Relaxed structures from a DFT study of perovskite CaZrO3; (001) film at -3% biaxial strain

They can include metastable forms, forms that only their symmetry keeps from distorting, and reference structures, such as a clean host or a free molecule. Many lattices were held, and may come from another functional. Learned potentials proposed many of the starting structures, and made any amorphous part.

A crystal, started in the perovskite structure (CaZrO3), relaxed in PBEsol while clamped as a (001) film:
{"group": "P2_1/m", "cell": {"a": 5.529, "b": 7.742, "c": 5.721, "beta": 93.04}, "sites": [["Ca", "2e", 0.0199, 0.25, 0.5555], ["Ca", "2e", 0.4927, 0.25, 0.0543], ["O", "2e", 0.1177, 0.75, 0.0541], ["O", "2e", 0.3824, 0.75, 0.5394], ["O", "4f", 0.1956, 0.0661, 0.3012], ["O", "4f", 0.3022, 0.0549, 0.8003], ["Zr", "2a", 0, 0, 0], ["Zr", "2d", 0.5, 0, 0.5]]}

A crystal, started in the perovskite structure (CaZrO3), relaxed in r2SCAN+rVV10 while clamped as a (001) film:
{"group": "P2_1/m", "cell": {"a": 5.54, "b": 7.759, "c": 5.734, "beta": 93.04}, "sites": [["Ca", "2e", 0.0194, 0.25, 0.5557], ["Ca", "2e", 0.4929, 0.25, 0.0546], ["O", "2e", 0.117, 0.75, 0.0535], ["O", "2e", 0.3832, 0.75, 0.5392], ["O", "4f", 0.1949, 0.0652, 0.3017], ["O", "4f", 0.3029, 0.0544, 0.8007], ["Zr", "2a", 0, 0, 0], ["Zr", "2d", 0.5, 0, 0.5]]}

A crystal, started in the perovskite structure (CaZrO3), relaxed in LDA while clamped as a (001) film:
{"group": "P2_1/m", "cell": {"a": 5.475, "b": 7.671, "c": 5.677, "beta": 93.09}, "sites": [["Ca", "2e", 0.021, 0.25, 0.5577], ["Ca", "2e", 0.4922, 0.25, 0.0563], ["O", "2e", 0.1208, 0.75, 0.0563], ["O", "2e", 0.3795, 0.75, 0.5412], ["O", "4f", 0.1945, 0.0679, 0.302], ["O", "4f", 0.3032, 0.0561, 0.8011], ["Zr", "2a", 0, 0, 0], ["Zr", "2d", 0.5, 0, 0.5]]}
